Relaxed crystal structures

Ba3SrMg2Te2O12 (R3m), relaxed in r2SCAN:
{"group": "R3m", "cell": {"a": 5.712, "c": 27.96}, "sites": [["Ba", "3a", 0, 0, 0], ["Ba", "3a", 0, 0, 0.2495], ["Ba", "3a", 0, 0, 0.4992], ["Sr", "3a", 0, 0, 0.7498], ["Mg", "3a", 0, 0, 0.1241], ["Mg", "3a", 0, 0, 0.625], ["Te", "3a", 0, 0, 0.3753], ["Te", "3a", 0, 0, 0.8738], ["O", "9b", 0.1578, 0.8422, 0.8334], ["O", "9b", 0.1608, 0.8392, 0.336], ["O", "9b", 0.174, 0.826, 0.0814], ["O", "9b", 0.1741, 0.8259, 0.5807]]}
